Relaxed surfaces of GeZn2TiN4 (I-4)

Miller indices refer to the conventional cell with roughly a = 4.6 Å, c = 8.9 Å. A slab's termination, or an adsorbate's site, needn't be the most stable one. Unless it was free, the lattice is the bulk crystal's, which may come from another functional.

A (110) slab (4 Ge, 16 N, 4 Ti and 8 Zn atoms), relaxed in r2SCAN with the first 16 atoms held:
32
Lattice="5.5337 0 0 -1.7903 5.2361 0 0 0 26.1438" pbc="T T F"
N 0.933 3.205 10.568
Zn 2.767 0 10.68
Ti -0.895 2.618 10.68
N 4.674 0.699 10.791
N 3.771 3.375 12.22
Ge 0 0 12.289
Zn 1.872 2.618 12.289
N 1.77 0.576 12.357
N 4.595 0.587 13.787
Ti 2.767 0 13.898
Zn -0.895 2.618 13.898
N 1.012 3.317 14.009
N 1.9 0.757 15.438
Zn 0 0 15.507
Ge 1.872 2.618 15.507
N 3.642 3.194 15.576
N 4.439 0.599 7.401
Ti 0.985 5.225 7.418
N 0.996 3.362 7.61
Zn -0.719 2.443 7.719
N 1.871 0.759 8.952
Zn 3.727 5.226 9.019
Ge 1.888 2.62 9.056
N 3.642 3.215 9.139
N 0.926 3.218 17.003
Ti -0.889 2.628 17.147
Zn 0.972 5.225 17.201
N 4.632 0.703 17.267
Zn 2.029 2.481 18.545
Ge -1.553 5.16 18.482
N 3.736 3.392 18.629
N 1.788 0.63 18.881

A (110) slab (8 Ge, 32 N, 8 Ti and 16 Zn atoms), relaxed in r2SCAN:
64
Lattice="6.4366 0 0 0 9.0033 0 0 0 27.5732" pbc="T T F"
N 6.404 7.775 7.1
Zn 1.713 6.948 7.328
N 3.356 6.01 7.461
Ti 5.105 6.566 7.807
N 1.771 3.586 8.746
Ge 0.011 8.745 8.832
Ge 3.171 4.693 8.872
N 4.755 3.74 9.005
Zn 0.131 4.347 9.15
N 4.859 7.842 9.175
N 1.625 7.919 9.186
Zn 3.264 8.867 9.392
N 6.357 1.189 10.086
Zn 1.618 2.368 10.32
Ti 4.837 2.395 10.37
N 3.112 5.681 10.53
N 3.29 1.282 10.706
Ti 1.614 6.795 10.718
N 0.04 5.695 10.752
Zn 4.772 6.73 10.829
N 4.963 3.407 12.044
Zn 0.008 0.157 12.067
Zn 3.216 4.488 12.149
Ge 3.222 0.163 12.243
N 1.481 3.412 12.194
Ge 6.431 4.536 12.214
N 1.725 8.068 12.169
N 4.734 8.075 12.311
N 3.155 1.22 13.748
N 6.369 5.68 13.701
Ti 1.598 2.347 13.766
Zn 4.838 2.351 13.764
N 3.281 5.722 13.825
Ti 4.839 6.849 13.807
Zn 1.599 6.853 13.809
N 0.067 1.178 13.872
N 1.703 3.574 15.262
Ge 3.215 4.664 15.331
Ge 0.006 0.034 15.359
N 4.712 3.567 15.404
N 4.956 7.914 15.379
Zn 3.22 8.99 15.425
Zn 6.428 4.659 15.506
N 1.474 7.908 15.529
Zn 1.664 2.228 16.744
N 6.397 1.193 16.822
Ti 4.822 2.294 16.855
N 3.147 5.784 16.867
N 3.324 1.179 17.043
Ti 1.6 6.897 17.203
Zn 4.818 6.869 17.254
N 0.08 5.69 17.488
Zn 3.173 4.365 18.182
N 1.577 3.34 18.398
N 4.812 3.417 18.387
Zn 6.306 8.848 18.423
N 1.681 8.242 18.568
Ge 3.266 0.192 18.701
Ge 6.426 4.243 18.741
N 4.665 8.088 18.827
Ti 1.331 2.064 19.766
N 3.081 1.508 20.112
Zn 4.724 2.447 20.245
N 0.033 3.273 20.473

A (102) slab (7 Ge, 28 N, 7 Ti and 14 Zn atoms), relaxed in r2SCAN with the first 24 atoms held:
56
Lattice="4.5514 0 0 0 12.8031 0 0 0 24.4805" pbc="T T F"
N 1.265 1.537 10.59
Zn 0 3.13 10.626
N 1.108 4.835 10.551
Ge 0 6.331 10.626
N 1.011 7.896 10.633
Ti 0 9.532 10.626
Zn 0 12.733 10.626
N 1.168 11.056 10.729
Ti 2.276 1.512 12.226
Zn 2.276 4.713 12.226
N 3.541 6.321 12.19
Zn 2.276 7.914 12.226
N 3.383 9.619 12.151
Ge 2.276 11.115 12.226
N 3.286 12.68 12.233
N 3.444 3.037 12.33
N 1.108 1.599 13.751
Ge 0 3.095 13.826
N 1.011 4.66 13.833
Ti 0 6.296 13.826
Zn 0 9.497 13.826
N 1.265 11.105 13.791
Zn 0 12.698 13.826
N 1.168 7.82 13.93
N 1.135 8.109 7.237
N 0.923 11.22 7.442
Ti 4.514 12.791 7.392
N 1.218 4.769 7.512
N 1.108 1.383 7.587
Zn 0.274 6.429 7.604
Zn 0.218 3.183 7.715
Ge 0.254 9.546 7.679
N 3.388 0.028 8.925
Zn 2.292 7.937 8.947
Ge 2.283 1.523 9.027
N 3.284 3.055 9.005
Ti 2.302 4.759 8.971
N 3.507 9.588 8.981
Zn 2.283 11.177 9.016
N 3.451 6.33 9.099
Zn 2.256 1.55 15.448
N 3.535 3.073 15.393
N 3.383 6.351 15.372
Ti 2.29 11.053 15.449
Zn 2.269 4.672 15.452
Ge 2.259 7.844 15.511
N 3.275 9.437 15.457
N 3.385 12.658 15.528
Ge 0.217 12.728 16.7
Zn 0.278 6.219 16.818
Zn 0.205 9.385 16.801
N 1.055 11.173 16.895
N 1.028 4.42 17.036
N 1.266 7.831 17.031
N 0.95 1.501 17.077
Ti 4.433 3.099 17.089

A (001) slab (6 Ge, 24 N, 6 Ti and 12 Zn atoms), relaxed in r2SCAN with the first 16 atoms held:
48
Lattice="4.5514 0 0 0 9.1027 0 0 0 27.0996" pbc="T T F"
Zn 0 0 11.852
Ge 2.276 2.276 11.852
Zn 0 4.551 11.852
Ge 2.276 6.827 11.852
N 1.265 1.168 12.957
N 3.286 3.383 12.957
N 1.265 5.719 12.957
N 3.286 7.935 12.957
Ti 2.276 0 14.102
Zn 0 2.276 14.102
Ti 2.276 4.551 14.102
Zn 0 6.827 14.102
N 3.444 1.011 15.248
N 1.108 3.541 15.248
N 3.444 5.562 15.248
N 1.108 8.092 15.248
Ge 0 0 7.218
Ge 0 4.551 7.279
Zn 1.824 2.783 7.527
Zn 2.727 6.319 7.527
N 0.977 1.124 8.387
N 3.575 7.979 8.387
N 3.456 3.401 8.481
N 1.095 5.702 8.481
Zn 2.276 0 9.535
Ti 4.492 2.26 9.595
Ti 0.059 6.843 9.595
Zn 2.276 4.551 9.698
N 3.358 1.237 10.743
N 1.194 7.866 10.743
N 1.135 3.267 10.754
N 3.416 5.836 10.754
Ge 0 0 16.343
Ge 0 4.551 16.343
Zn 2.276 2.275 16.389
Zn 2.276 6.828 16.389
N 0.965 1.086 17.481
N 3.586 3.466 17.482
N 0.965 5.637 17.482
N 3.587 8.017 17.481
Zn 2.276 0 18.597
Zn 2.276 4.551 18.597
Ti 0 2.275 18.674
Ti 0 6.827 18.674
N 2.807 1.92 19.52
N 1.744 2.629 19.521
N 2.807 6.474 19.521
N 1.744 7.183 19.52

A (101) slab (3 Ge, 12 N, 3 Ti and 6 Zn atoms), relaxed in r2SCAN with the first 8 atoms held:
24
Lattice="4.5514 0 0 -2.2757 5.0442 0 0 0 26.2734" pbc="T T F"
Zn 0 5 11.412
N 1.265 3.478 11.884
Zn 0 1.964 12.427
N 1.168 0.407 13.058
Ti 2.276 3.973 13.443
N 3.286 2.424 13.968
Ge 2.276 0.937 14.458
N 1.108 4.539 14.862
Zn 2.332 1.837 7.707
N 3.587 0.511 7.775
Zn 0.165 4.189 8.559
N 1.14 2.546 8.965
Ti 0.003 0.98 9.319
N -1.278 4.46 9.859
Ge 2.283 2.992 10.442
N 3.385 1.539 10.73
Zn 0.023 2.922 15.479
N 1.271 1.429 15.915
Zn -2.213 5.006 16.573
N -1.136 3.387 17.077
Ti 2.298 1.845 17.594
N 3.249 0.286 17.989
Ge 0.232 3.743 18.231
N 1.088 2.357 18.852
